Relaxed structures from a DFT study of the reaction Si-O + NH3 → Si-NH2 + H-O of one molecule with one Si-O bond in organosilicate glass (SiCOH) with two methyl groups to three Si (modelled as Si27C18O45H54)

They can include metastable forms, forms that only their symmetry keeps from distorting, and reference structures, such as a clean host or a free molecule. Many lattices were held, and may come from another functional. Learned potentials proposed many of the starting structures, and made any amorphous part.

A cell of the film after the reaction (18 C, 57 H, 1 N, 45 O and 27 Si atoms), relaxed in r2SCAN+rVV10:
148
Lattice="12.579 0.0609 0.2249 0.062 11.8359 0.0011 0.2299 -0.0009 12.4264" pbc="T T T"
Si 4.298 0.085 0.099
C 6.562 8.849 0.192
O 8.021 11.29 0.242
C 11.291 2.735 0.257
Si 2.535 9.368 0.25
O 0.926 9.581 0.264
O 12.036 11.841 0.328
H 10.258 2.401 0.383
H 2.66 4.322 0.451
H 8.767 5.833 0.686
H 5.829 8.247 0.732
O 3.612 1.373 0.808
Si 2.113 1.982 0.927
C 10.756 9.377 1.011
Si 6.873 10.454 1.04
H 5.849 6.234 1.075
Si 12.243 10.441 1.11
O 5.525 11.368 1.078
H 9.853 9.946 1.245
H 11.662 3.007 1.252
C 2.221 3.775 1.291
H 5.173 4.613 1.268
H 10.395 6.168 1.3
H 1.238 4.204 1.507
C 9.451 5.662 1.524
H 9.651 4.587 1.579
H 4.166 6.034 1.584
C 5.175 5.627 1.685
H 10.834 8.536 1.706
C 3.057 8.749 1.905
H 4.134 8.596 2.007
O 1.296 1.222 2.109
H 2.556 7.805 2.143
H 2.859 3.927 2.166
H 8.93 1.868 2.436
O 7.377 10.231 2.575
H 2.756 9.475 2.67
O 12.559 10.868 2.664
O 8.291 7.8 3.002
Si 0.329 0.393 3.091
Si 8.716 6.237 3.107
O 7.384 5.349 3.444
Si 5.758 5.545 3.426
H 8.425 0.593 3.539
C 8.766 1.63 3.494
O 11.595 1.348 3.641
Si 7.989 9.24 3.708
H 2.452 5.309 3.77
H 10.267 10.211 3.753
H 7.959 2.279 3.85
H 0.7 5.164 4.032
O 5.062 4.28 4.165
O 9.778 6.056 4.338
O 5.402 6.895 4.286
Si 10.309 1.947 4.433
O 1.122 0.063 4.463
C 1.666 5.301 4.528
C 9.511 9.916 4.487
O 10.529 3.555 4.605
H 4.686 1.364 4.839
O 6.869 9.014 4.887
H 1.658 6.286 5.009
H 9.951 9.14 5.125
H 9.298 10.78 5.124
O 1.62 2.509 5.23
H 6.371 1.718 5.256
Si 10.042 4.875 5.415
Si 6.115 7.709 5.496
C 5.331 1.86 5.57
Si 4.978 3.654 5.679
Si 1.404 0.993 5.754
Si 1.956 4.007 5.802
O 10.267 1.305 5.946
O 8.685 4.568 6.247
O 7.222 6.767 6.225
O 3.504 3.997 6.302
O 11.223 5.322 6.436
H 1.218 8.643 6.412
O 2.683 0.434 6.543
H 5.209 1.373 6.537
H 12.479 9.877 6.52
O 6.059 4.42 6.616
O 5.004 8.179 6.569
H 7.102 10.957 6.589
Si 7.385 5.29 6.923
C 0.324 9.023 6.921
O 12.705 0.973 6.97
O 0.971 4.275 7.078
H 12.176 8.266 7.195
H 8.397 11.764 7.238
Si 11.204 1.489 7.262
N 7.548 11.243 7.458
Si 11.966 4.5 7.649
O 4.349 10.5 7.588
O 11.246 3.034 7.72
H 8.986 8.245 7.692
Si 3.168 11.554 7.931
Si 4.875 9.015 7.954
H 6.567 0.669 8.307
H 10.06 9.491 8.35
O 10.589 0.55 8.43
C 9.143 8.925 8.536
Si 0.758 9.645 8.599
O 1.916 10.772 8.553
C 7.592 5.449 8.74
O 6.327 9.143 8.652
Si 7.687 10.045 8.703
O 6.181 1.447 8.789
O 3.86 8.254 8.936
O 3.6 0.815 8.983
H 8.491 6.016 8.995
H 2.429 5.508 9.092
H 7.658 4.457 9.2
H 6.732 5.97 9.176
H 12.188 6.365 9.245
H 4.515 3.783 9.329
C 11.77 5.354 9.259
H 9.302 8.327 9.44
H 10.714 5.414 9.541
O 1.285 8.425 9.537
O 12.054 10.398 9.539
Si 4.897 1.431 9.761
Si 11.303 11.797 9.81
H 8.291 2.093 9.965
H 12.296 4.787 10.034
Si 2.716 7.792 10.001
C 2.613 5.968 10.068
O 7.711 10.854 10.113
C 4.522 3.163 10.231
O 12.239 1.101 10.401
H 3.553 5.57 10.457
H 3.532 3.227 10.69
H 1.814 5.658 10.75
O 10.122 11.483 10.85
H 5.259 3.578 10.926
C 8.209 1.763 11.004
O 5.152 0.507 11.098
Si 8.551 11.786 11.148
H 7.225 2.056 11.374
O 3.12 8.329 11.481
H 8.961 2.293 11.594
H 6.411 9.013 11.605
O 1.549 1.699 11.947
Si 12.555 1.379 11.979
H 11.516 3.635 12.063
O 3.464 10.786 12.318
H 10.879 8.983 12.421
H 7.72 8.269 12.545

A cell of the film after the gas was taken out (18 C, 54 H, 45 O and 27 Si atoms), relaxed in r2SCAN+rVV10:
144
Lattice="12.579 0.0609 0.2249 0.062 11.8359 0.0011 0.2299 -0.0009 12.4264" pbc="T T T"
H 7.516 8.319 0.138
H 10.309 2.174 0.317
C 11.327 2.577 0.312
C 6.598 8.905 0.266
O 8.064 11.36 0.298
O 12.34 11.726 0.27
Si 2.531 9.165 0.433
O 0.913 9.306 0.414
H 2.872 4.339 0.523
Si 4.284 11.79 0.457
O 3.157 10.652 0.611
H 9.004 5.847 0.736
H 5.89 8.302 0.842
O 3.632 1.346 1.038
Si 2.167 2.05 1.024
C 10.739 9.519 1.085
Si 6.962 10.489 1.131
H 6.054 6.133 1.178
Si 12.347 10.385 1.168
H 11.597 2.812 1.348
C 2.337 3.845 1.338
H 9.917 10.189 1.348
O 5.613 11.394 1.281
H 1.354 4.317 1.445
H 5.57 4.438 1.355
H 10.624 6.213 1.352
H 9.917 4.614 1.621
C 9.692 5.684 1.573
H 4.404 5.731 1.67
C 5.45 5.443 1.776
H 2.584 7.105 1.772
H 10.717 8.654 1.753
C 2.995 8.116 1.871
H 4.072 8.039 2.035
O 1.207 1.378 2.141
H 2.894 4.004 2.265
H 8.965 1.937 2.53
O 0.136 10.815 2.467
O 7.554 10.228 2.622
H 2.559 8.56 2.774
O 8.46 7.778 3.041
Si 0.395 0.413 3.138
Si 8.947 6.233 3.16
O 7.658 5.292 3.517
Si 6.027 5.427 3.519
C 8.806 1.733 3.595
H 8.421 0.712 3.675
Si 8.146 9.219 3.748
O 11.598 1.226 3.759
H 10.45 10.092 3.787
H 8.036 2.426 3.949
H 2.791 5.43 3.932
H 1.033 5.399 4.2
O 5.383 4.162 4.308
O 5.623 6.783 4.348
O 10.022 6.09 4.386
O 1.303 0.155 4.454
Si 10.375 1.982 4.51
C 9.67 9.885 4.524
O 10.74 3.574 4.6
C 2.008 5.436 4.695
O 6.993 8.97 4.888
H 9.484 10.798 5.095
H 4.97 1.291 5.165
O 1.874 2.605 5.212
H 2.083 6.393 5.224
H 10.06 9.13 5.218
Si 10.294 4.891 5.442
Si 6.338 7.638 5.532
H 6.648 1.665 5.593
Si 1.539 1.111 5.736
C 5.603 1.831 5.875
Si 5.253 3.628 5.853
Si 2.221 4.056 5.891
O 10.286 1.439 6.054
O 7.513 6.751 6.215
O 8.956 4.566 6.302
O 3.761 3.995 6.424
O 11.496 5.318 6.448
H 7.342 11.04 6.416
O 0.208 1.082 6.636
O 2.744 0.561 6.652
O 5.26 8.004 6.67
O 6.333 4.433 6.771
H 5.455 1.393 6.864
H 11.656 9.351 6.881
Si 7.676 5.316 6.983
H 12.698 7.927 6.964
O 1.194 4.244 7.153
H 8.387 0.278 7.293
Si 11.307 1.576 7.306
O 4.063 10.217 7.268
H 8.745 10.372 7.267
C 7.962 11.136 7.313
C 12.086 8.609 7.563
Si 12.188 4.52 7.708
O 11.388 3.099 7.838
Si 2.91 11.23 7.769
Si 4.838 8.949 7.905
O 1.51 10.451 7.863
H 11.262 8.031 7.992
O 10.78 0.577 8.46
Si 0.482 9.443 8.612
O 6.127 9.486 8.729
H 4.119 2.926 8.819
C 7.944 5.591 8.781
Si 6.935 10.909 8.808
O 5.821 0.317 8.928
H 8.756 6.305 8.948
O 3.875 8.131 8.899
H 7.038 6.005 9.237
O 3.288 11.843 9.218
H 8.19 4.657 9.298
C 12.002 5.398 9.307
H 12.521 6.358 9.334
H 2.437 5.482 9.37
H 10.945 5.562 9.535
O 1.324 8.438 9.575
O 12.049 10.397 9.75
Si 4.543 0.747 9.843
C 4.315 2.568 9.836
Si 11.39 11.863 9.888
H 8.006 2.096 9.957
Si 2.763 7.832 10.048
H 12.421 4.768 10.099
H 5.195 3.096 10.216
O 7.818 10.865 10.172
C 2.666 6.013 10.299
O 12.413 1.116 10.428
H 3.449 2.838 10.449
H 3.634 5.646 10.66
O 10.167 11.76 10.931
C 7.966 1.788 11.009
H 1.906 5.751 11.042
Si 8.571 11.871 11.206
O 4.833 0.146 11.325
H 6.941 1.922 11.365
O 3.235 8.555 11.429
H 8.61 2.464 11.582
H 6.399 9.081 11.7
Si 12.718 1.338 12.016
O 1.684 1.77 11.996
H 11.55 3.509 12.166
H 10.8 9.17 12.486

A cell of the film with the gas or its products, at a minimum along the reaction's path (18 C, 57 H, 1 N, 45 O and 27 Si atoms), relaxed in r2SCAN+rVV10:
148
Lattice="12.0142 -0.9735 0.2358 -0.9962 12.2226 0.3549 0.2379 0.334 12.0871" pbc="T T T"
Si 1.932 5.431 0.356
O 10.013 5.898 0.434
H 3.892 1.607 0.537
H 6.257 3.083 0.504
H 7.949 2.794 0.94
O 3.924 8.494 1.015
H 8.737 10.95 1.284
Si 11.242 5.47 1.389
O 7.684 6.114 1.642
H -0.26 8.813 1.624
H 10.017 9.766 1.556
O 2.249 5.444 1.93
C 9.419 10.549 2.037
C -0.263 7.877 2.191
O 10.795 4.237 2.354
H 10.089 11.352 2.351
H 11.479 1.146 2.498
H 9.76 1.512 2.635
H 2.913 2.401 2.623
H 0.739 7.743 2.613
Si 4.357 8.337 2.554
O 5.545 7.236 2.681
H 4.284 3.523 2.757
H 1.594 10.001 2.81
Si 7.121 6.981 2.873
O 7.925 8.373 3.003
O 4.928 9.774 3.058
C 10.715 1.549 3.17
C 3.349 3.198 3.232
H 11.042 7.028 3.253
H 0.49 11.311 3.271
H 7.66 3.525 3.428
Si 2.281 4.693 3.372
O 3.104 7.89 3.445
Si 8.496 9.828 3.446
Si 11.139 3.28 3.627
C 1.377 10.746 3.579
H 2.224 11.438 3.614
H 5.603 0.342 3.833
O 0.706 4.404 3.771
O 7.232 10.746 3.923
H 10.647 0.894 4.044
H 7.848 1.857 4.018
H 1.069 2.164 4.149
H 3.6 2.792 4.215
O 7.38 6.103 4.198
C 7.626 2.886 4.317
Si 5.699 10.372 4.364
O 2.9 5.666 4.479
H 0.621 0.505 4.559
H 6.6 2.907 4.7
O 9.509 9.651 4.714
H 2.274 1.057 4.832
C 1.228 1.363 4.866
O 10.283 3.769 4.93
Si 2.797 7.283 4.968
C 4.824 11.859 4.997
H 0.267 7.123 5.241
O -0.378 9.208 5.234
Si 1.12 9.922 5.211
H 6.412 0.159 5.399
O 2.212 8.787 5.536
O 5.791 9.207 5.5
H 3.876 11.561 5.458
Si 8.812 3.475 5.603
H 0.902 5.658 5.714
Si 7.902 6.313 5.714
N 1.045 6.671 5.734
O 9.241 7.222 5.721
Si 10.084 8.597 5.793
O 4.112 7.201 5.96
O 8.292 4.862 6.294
O 1.162 11.015 6.407
Si 5.417 7.98 6.481
H 7.642 11.556 6.473
Si 0.693 1.824 6.555
O 6.711 6.988 6.568
H 0.974 7.006 6.695
O 11.094 0.965 6.786
O 8.922 2.397 6.798
H 5.925 4.126 6.872
H 4.24 4.618 7.034
O 1.327 3.25 7.072
C 8.651 -0.425 7.186
O 9.993 9.237 7.271
H 7.618 -0.326 7.534
Si 9.631 1.1 7.476
C 5.042 4.052 7.513
O 1.142 0.663 7.605
H 4.742 2.998 7.553
H 2.656 5.911 7.697
H 4.155 0.193 7.805
O 5.173 8.505 7.993
Si 0.946 11.47 7.954
H 11.038 6.473 8.133
H 8.115 10.947 8.054
Si 1.326 3.954 8.548
C 2.009 5.677 8.545
H 1.186 6.4 8.599
O 0.018 10.362 8.715
C 2.592 11.678 8.741
Si 10.522 8.804 8.762
H 3.17 10.748 8.759
H 9.487 6.583 8.951
C 10.513 6.971 8.957
O 9.792 1.365 9.075
Si 5.499 4.638 9.198
O 11.806 3.074 9.293
O 5.499 6.256 9.331
H 2.612 5.848 9.443
Si 5.673 7.852 9.396
O 2.199 3.004 9.549
O 6.972 4.042 9.541
O 7.215 8.27 9.639
O 9.529 9.524 9.826
H 2.499 12.06 9.76
H 10.981 6.651 9.896
Si 10.506 2.462 10.046
H 1.736 9.157 10.243
O 9.485 3.696 10.293
O 4.489 4.075 10.347
H 6.641 11.041 10.432
O 4.78 8.499 10.576
Si 8.166 9.146 10.632
Si 3.156 3.299 10.834
Si 8.004 4.121 10.787
H 4.231 1.109 11.072
O 8.043 5.69 11.225
C 2.121 9.364 11.245
C 7.325 10.679 11.207
H 2.345 10.433 11.309
H 8.049 11.477 11.394
H 11.645 0.81 11.457
C 10.999 1.677 11.634
C 3.585 1.733 11.697
O 3.191 6.768 11.701
Si 3.59 8.349 11.664
O 2.332 4.277 11.849
H 7.355 2.021 11.916
O 8.588 8.192 11.887
H 2.69 1.155 11.951
H 1.315 9.152 11.955
H 6.738 10.501 12.114
H 10.129 1.342 12.208
H 11.551 2.399 12.245
C 7.461 3.073 12.207
O 0.643 6.27 12.23
Si 8.706 6.645 12.331

A cell of the film with the gas or its products, at a minimum along the reaction's path (18 C, 57 H, 1 N, 45 O and 27 Si atoms), relaxed in r2SCAN+rVV10:
148
Lattice="12.0142 -0.9735 0.2358 -0.9962 12.2226 0.3549 0.2379 0.334 12.0871" pbc="T T T"
H 6.273 2.893 0.364
Si 2.014 5.548 0.463
H 3.683 1.72 0.591
H 7.971 2.653 0.815
O 4.074 8.812 0.881
Si 11.235 5.451 1.315
H 9.977 9.703 1.399
H 9.248 11.306 1.542
O 7.92 6.088 1.701
O 10.805 4.036 1.998
H -0.399 8.698 1.972
O 2.208 5.416 2.059
C 9.744 10.511 2.102
H 11.464 1.003 2.268
H 9.726 1.262 2.437
O 5.737 7.394 2.354
C -0.523 7.693 2.389
Si 4.584 8.528 2.377
H 10.683 10.915 2.486
Si 7.248 7.056 2.792
C 10.691 1.382 2.942
H 1.534 9.857 2.851
H 0.349 7.476 3.014
O 8.09 8.414 2.969
O 5.144 9.908 3.008
H 3.36 2.846 3.284
H 10.616 6.742 3.285
O 3.373 7.997 3.303
Si 10.979 3.146 3.353
H 7.076 3.712 3.351
H 0.735 11.352 3.368
Si 8.693 9.842 3.456
H 7.433 1.994 3.599
Si 1.994 4.895 3.58
C 1.493 10.613 3.64
O 0.47 4.343 3.719
H 2.464 11.119 3.658
H 10.679 0.761 3.843
H 5.679 0.326 3.917
H 4.281 4.247 3.85
O 7.443 10.812 3.875
H 1.147 2.098 3.984
C 3.336 3.701 3.965
C 7.188 2.932 4.11
O 7.248 6.23 4.174
Si 5.923 10.436 4.34
O 9.902 3.652 4.45
H 0.683 0.468 4.484
H 6.226 2.799 4.614
O 2.132 6.146 4.62
H 2.334 1.029 4.764
C 1.288 1.343 4.753
Si 3.012 7.483 4.799
O 9.572 9.609 4.804
H 3.283 3.337 4.995
C 5.024 11.867 5.056
Si 8.534 3.376 5.285
O -0.355 9.143 5.257
Si 1.121 9.827 5.268
H 6.643 0.213 5.398
O 6.014 9.213 5.425
O 9.286 7.108 5.643
O 2.19 8.635 5.568
H 4.144 11.511 5.604
Si 7.907 6.268 5.651
O 4.36 7.182 5.653
H 11.374 5.645 5.752
Si 10.114 8.487 5.832
H -0.078 5.182 6.018
O 8.191 4.753 6.109
Si 0.695 1.864 6.413
O 8.731 2.212 6.387
Si 5.571 7.986 6.381
H 7.9 11.315 6.426
O 11.112 1.155 6.549
O 1.214 10.911 6.464
N 11.538 5.086 6.588
O 6.824 6.98 6.616
H 5.001 4.839 6.719
O 1.414 3.213 6.999
H 10.614 4.852 6.953
Si 9.626 1.13 7.213
H 5.836 3.344 7.164
O 9.977 9.052 7.329
O 0.983 0.636 7.444
H 4.1 3.515 7.47
C 5.056 4.048 7.472
C 7.867 11.689 7.454
H 1.399 6.357 7.686
H 3.058 5.735 7.796
H 6.824 11.696 7.79
H 4.02 0.389 7.853
O 5.148 8.489 7.856
Si 0.875 11.503 7.949
H 8.421 10.976 8.072
C 2.077 5.731 8.275
Si 1.348 4.049 8.413
H 11.296 6.479 8.417
O 9.721 1.568 8.774
Si 10.526 8.752 8.846
O -0.025 10.427 8.769
C 2.463 11.872 8.793
H 3.088 10.979 8.901
O 11.805 3.182 9.092
H 9.666 6.473 9.098
Si 5.497 4.675 9.156
C 10.648 6.957 9.162
H 2.182 6.173 9.274
O 5.461 6.295 9.288
Si 5.6 7.894 9.31
H 3.281 0.081 9.426
O 2.146 3.157 9.537
O 6.985 4.11 9.484
O 7.121 8.348 9.613
Si 10.506 2.542 9.817
O 9.482 9.513 9.84
O 9.509 3.763 10.202
H 11.06 6.741 10.152
O 4.503 4.095 10.309
O 4.634 8.568 10.414
H 1.548 9.019 10.41
H 7.104 11.377 10.474
Si 8.111 9.151 10.63
Si 8.02 4.11 10.73
Si 3.121 3.419 10.812
H 11.601 0.724 11.053
H 4.142 1.201 11.148
H 2.236 10.442 11.206
C 10.994 1.596 11.319
O 8.021 5.641 11.281
C 2.044 9.371 11.318
C 7.336 10.68 11.287
C 3.457 1.845 11.708
H 7.444 1.915 11.709
Si 3.604 8.47 11.66
O 2.382 4.442 11.848
H 6.41 10.456 11.827
H 10.11 1.248 11.863
H 2.533 1.286 11.89
O 8.505 8.159 11.866
H 11.577 2.235 11.992
O 3.364 6.889 11.961
H 8.02 11.188 11.973
C 7.499 2.95 12.067
H 1.345 9.244 12.15
O 0.784 6.501 12.258
Si 8.762 6.629 12.298
O 10.336 6.287 12.366

A cell of the film with the gas or its products, at a minimum along the reaction's path (18 C, 57 H, 1 N, 45 O and 27 Si atoms), relaxed in r2SCAN+rVV10:
148
Lattice="12.0142 -0.9735 0.2358 -0.9962 12.2226 0.3549 0.2379 0.334 12.0871" pbc="T T T"
H 9.719 1.148 0.258
H 11.181 2.138 0.338
O 0.524 5.899 0.293
H 6.193 3.299 0.363
Si 2.054 5.369 0.408
O 10.255 6.15 0.431
H 7.839 2.94 0.911
H 1.278 2.307 1.024
O 4.019 8.671 1.081
H 9.087 11.168 1.395
Si 11.3 5.444 1.453
H 10.095 9.729 1.55
H 2.813 1.821 1.745
O 8.035 6.215 1.811
O 2.388 4.982 1.94
C 1.804 2.174 1.972
C 9.68 10.583 2.098
O 10.569 4.164 2.158
H -0.28 8.653 2.183
H 10.511 11.203 2.443
H 10.902 0.987 2.481
H 1.307 1.39 2.541
O 5.771 7.33 2.528
C -0.155 7.615 2.511
Si 4.564 8.403 2.566
H 9.245 1.54 2.674
H 0.905 7.476 2.757
Si 1.914 3.752 2.919
Si 7.31 7.094 2.942
H 1.723 9.987 2.937
O 8.061 8.505 3.108
C 10.229 1.524 3.151
O 5.088 9.81 3.171
H 0.656 11.339 3.345
Si 10.851 3.228 3.469
O 0.445 4.221 3.5
O 3.379 7.816 3.5
Si 8.668 9.957 3.496
H 7.34 3.656 3.686
H 11.28 6.52 3.669
C 1.527 10.767 3.68
H 2.389 11.441 3.692
H 5.67 0.419 3.819
O 7.395 10.914 3.881
H 10.14 0.946 4.077
O 2.977 3.59 4.128
H 7.617 1.98 4.192
H 0.399 2.008 4.334
O 7.386 6.278 4.331
Si 5.896 10.514 4.399
H 1.424 5.967 4.549
C 5.941 -0.256 4.636
C 7.422 2.993 4.554
H 1.944 1.231 4.739
H 3.017 4.403 4.677
H 0.409 0.317 4.819
O 10.129 3.851 4.788
O 9.618 9.787 4.806
C 0.884 1.288 4.989
H 6.45 2.986 5.057
Si 3.076 7.551 5.075
N 2.214 6.089 5.18
Si 1.208 10.013 5.332
H 6.494 0.318 5.382
O -0.281 9.35 5.355
H 4.018 11.62 5.465
O 6.087 9.421 5.596
Si 8.774 3.567 5.667
O 9.391 7.309 5.72
O 2.294 8.847 5.659
Si 8.035 6.446 5.807
O 4.443 7.388 5.934
Si 10.177 8.71 5.871
H 1.918 5.776 6.099
O 8.368 4.982 6.382
O 1.302 11.104 6.521
Si 5.687 8.206 6.576
Si 0.596 1.794 6.713
H 5.753 4.797 6.669
O 6.954 7.204 6.745
H 7.447 11.686 6.707
O 9.066 2.497 6.837
O 1.123 3.317 7.025
O 11.015 0.757 7.202
H 4.119 4.478 7.257
O 9.992 9.338 7.345
C 8.41 -0.241 7.405
H 5.356 3.231 7.393
C 5.18 4.311 7.46
H 7.369 -0.042 7.681
O 1.341 0.768 7.739
Si 9.533 1.185 7.678
H 0.972 6.441 7.806
O 5.31 8.758 8.049
H 4.31 0.063 8.076
H 2.697 6.083 8.084
Si 1.041 11.523 8.077
H 11.005 6.611 8.201
H 7.768 11.118 8.333
C 1.675 5.858 8.408
Si 1.255 4.057 8.472
Si 10.514 8.922 8.843
O 0.02 10.459 8.78
H 3.168 10.569 8.844
C 2.671 11.543 8.918
H 9.446 6.722 9.014
C 10.478 7.093 9.032
Si 5.661 4.891 9.139
O 9.586 1.573 9.26
O 2.42 3.246 9.268
O 5.513 6.494 9.331
H 1.575 6.23 9.437
O 11.848 2.967 9.461
O 7.177 4.416 9.48
Si 5.657 8.082 9.493
O 7.159 8.491 9.905
O 9.526 9.669 9.9
H 10.939 6.75 9.964
H 2.588 11.807 9.972
Si 10.468 2.571 10.197
O 4.693 4.225 10.261
O 9.611 3.932 10.42
H 4.406 1.302 10.545
Si 3.321 3.445 10.6
O 4.608 8.652 10.58
H 1.54 9.121 10.557
H 6.75 11.281 10.694
Si 8.103 4.374 10.814
Si 8.218 9.332 10.808
C 3.789 1.809 11.295
O 8.176 5.906 11.355
C 7.446 10.879 11.438
H 2.935 1.168 11.531
C 1.994 9.345 11.527
H 11.475 0.874 11.648
O 2.434 4.38 11.59
H 2.153 10.425 11.584
H 8.193 11.653 11.627
C 10.86 1.769 11.8
H 7.302 2.241 11.775
Si 3.566 8.438 11.806
O 3.306 6.842 11.977
O 8.703 8.381 12.045
C 7.413 3.274 12.125
H 4.405 1.92 12.191
H 1.269 9.08 12.303
Si 8.916 6.829 12.437
H 6.882 10.694 12.359

A cell of the film after the reaction (18 C, 57 H, 1 N, 45 O and 27 Si atoms), relaxed in r2SCAN+rVV10:
148
Lattice="12.0142 -0.9735 0.2358 -0.9962 12.2226 0.3549 0.2379 0.334 12.0871" pbc="T T T"
H 11.144 2.118 0.315
H 6.184 3.29 0.339
O 0.527 5.871 0.293
Si 2.064 5.363 0.431
O 10.26 6.139 0.46
H 7.825 2.903 0.881
H 1.182 2.325 1.076
O 3.948 8.71 1.105
H 9.107 11.143 1.378
Si 11.321 5.435 1.469
H 2.798 1.914 1.644
H 10.145 9.734 1.605
O 8.032 6.212 1.836
C 1.796 2.197 1.972
O 2.374 4.994 1.972
C 9.693 10.592 2.116
O 10.589 4.168 2.197
H -0.197 8.648 2.153
H 10.924 0.994 2.484
O 5.764 7.373 2.474
C -0.102 7.615 2.503
H 10.498 11.242 2.467
H 1.398 1.367 2.552
Si 4.542 8.428 2.57
H 9.265 1.547 2.663
H 0.952 7.45 2.756
Si 1.912 3.756 2.946
Si 7.287 7.121 2.934
H 1.753 9.996 2.955
O 8.055 8.522 3.096
C 10.242 1.522 3.154
O 5.062 9.83 3.192
H 0.669 11.339 3.345
Si 10.858 3.222 3.503
O 3.389 7.811 3.526
Si 8.658 9.971 3.499
H 7.371 3.746 3.593
O 0.45 4.218 3.553
H 11.326 6.557 3.661
C 1.538 10.773 3.695
H 2.394 11.453 3.722
H 5.662 0.442 3.834
O 7.382 10.927 3.874
H 10.141 0.932 4.072
H 7.568 2.053 4.078
O 2.995 3.582 4.136
H 0.419 1.985 4.304
O 7.316 6.328 4.338
Si 5.887 10.536 4.409
C 7.391 3.066 4.451
H 1.434 5.949 4.617
C 5.951 -0.224 4.652
H 1.954 1.207 4.748
H 3.047 4.393 4.688
H 0.411 0.306 4.82
O 10.113 3.823 4.819
O 9.591 9.797 4.822
H 6.397 3.083 4.909
C 0.891 1.277 4.98
Si 3.08 7.554 5.1
N 2.247 6.076 5.217
O -0.297 9.359 5.344
Si 1.196 10.014 5.341
H 6.53 0.358 5.373
H 4.04 11.667 5.513
Si 8.711 3.574 5.634
O 6.083 9.449 5.612
O 9.377 7.303 5.694
O 2.271 8.839 5.67
Si 8.005 6.464 5.801
Si 10.16 8.704 5.867
O 4.444 7.418 5.968
H 1.993 5.754 6.145
O 8.324 4.99 6.356
O 1.287 11.101 6.534
H 5.635 4.909 6.633
Si 5.69 8.239 6.6
Si 0.566 1.806 6.69
H 7.478 11.617 6.708
O 8.905 2.474 6.8
O 6.958 7.236 6.766
O 1.17 3.291 7.043
O 10.974 0.876 7.1
H 5.591 3.279 7.317
H 4.126 4.259 7.287
C 8.443 -0.292 7.402
C 5.21 4.301 7.432
O 9.976 9.308 7.351
Si 9.485 1.201 7.632
H 7.397 -0.153 7.694
O 1.206 0.73 7.735
H 1.047 6.41 7.858
H 4.211 0.182 8.084
H 2.765 6.009 8.124
O 5.32 8.788 8.076
Si 0.987 11.525 8.082
H 10.997 6.575 8.199
H 7.865 11.102 8.338
Si 1.274 4.017 8.499
C 1.741 5.807 8.453
Si 10.504 8.884 8.846
O 0.012 10.417 8.78
H 3.149 10.693 8.901
C 2.604 11.642 8.938
H 9.434 6.684 9.007
C 10.465 7.055 9.029
Si 5.658 4.897 9.116
O 9.567 1.589 9.213
O 2.394 3.175 9.332
O 5.474 6.497 9.314
O 11.84 2.96 9.441
O 7.18 4.454 9.471
H 1.656 6.175 9.484
Si 5.653 8.079 9.509
O 7.164 8.449 9.926
O 9.523 9.636 9.906
H 10.923 6.711 9.963
H 2.488 11.938 9.981
Si 10.454 2.566 10.168
O 4.691 4.206 10.22
O 9.607 3.93 10.405
H 1.536 9.016 10.508
H 4.478 1.302 10.596
Si 3.34 3.421 10.625
O 4.622 8.649 10.614
H 6.725 11.233 10.704
Si 8.102 4.377 10.805
Si 8.22 9.305 10.821
C 3.862 1.81 11.345
O 8.185 5.895 11.382
H 2.123 10.396 11.443
C 7.444 10.855 11.439
C 1.974 9.313 11.466
H 11.459 0.86 11.614
H 3.029 1.156 11.613
O 2.479 4.371 11.624
H 8.186 11.641 11.594
H 7.277 2.233 11.729
C 10.835 1.747 11.766
Si 3.551 8.442 11.816
O 3.311 6.844 12.01
C 7.399 3.259 12.095
O 8.713 8.368 12.065
H 4.493 1.956 12.226
H 1.241 9.097 12.249
H 9.93 1.449 12.303
H 6.904 10.684 12.377
Si 8.922 6.817 12.464
